Relaxed point defects in Hg2CdTe2Se (Cmc21)

Each is one defect in a periodic cell, named by the atoms that it adds and removes. Nearby atoms may have rearranged, and its site needn't be the most stable one. Unless it was free, the lattice is the bulk crystal's, which may come from another functional.

One Se vacancy (Cd8Hg16Se7Te16), relaxed in r2SCAN+rVV10:
47
Lattice="0 -7.8 7.412 0 -15.6001 0 13.5337 -31.2001 0" pbc="T T T"
Hg 8.954 -33.81 0.025
Hg 4.788 -26.182 0.031
Hg 4.443 -18.086 0.063
Hg 0.883 -13.188 0.742
Te 9.021 -36.517 0.831
Se 6.777 -16.881 0.831
Te 2.187 -16.592 0.767
Te 4.3 -13.193 0.759
Se 0.071 -5.178 0.842
Te 11.426 -40.415 0.878
Te 11.413 -32.657 0.87
Te 8.901 -28.586 0.916
Se 6.822 -24.667 0.88
Te 4.549 -20.789 0.919
Te 2.396 -9.134 0.886
Cd 6.763 -32.374 3.47
Hg 4.704 -28.533 3.48
Hg 2.226 -17.128 3.479
Cd 0.256 -5.175 3.482
Cd 6.754 -24.574 3.551
Hg 8.934 -36.539 3.667
Hg 11.388 -32.619 3.723
Hg 2.258 -24.539 3.693
Cd 0.206 -12.908 3.718
Hg 11.373 -40.403 3.752
Hg 8.978 -28.708 3.79
Hg 4.43 -20.893 3.757
Te 11.422 -45.504 4.516
Te 11.392 -37.676 4.508
Te 8.986 -33.817 4.523
Te 2.392 -14.394 4.509
Se 0.096 -10.434 4.526
Se 6.764 -29.954 4.562
Te 4.555 -25.979 4.611
Te 8.99 -26 4.587
Se 6.743 -22.136 4.578
Se 0.053 -18.327 4.559
Te 4.591 -18.185 4.592
Te 2.21 -22.07 4.969
Hg 10.85 -37.974 7.217
Cd 6.67 -37.813 7.244
Cd 6.712 -30.034 7.215
Cd 0.19 -18.201 7.178
Cd 0.236 -10.537 7.195
Hg 9.007 -33.702 7.328
Hg 2.244 -14.268 7.306
Hg 11.434 -45.515 7.378
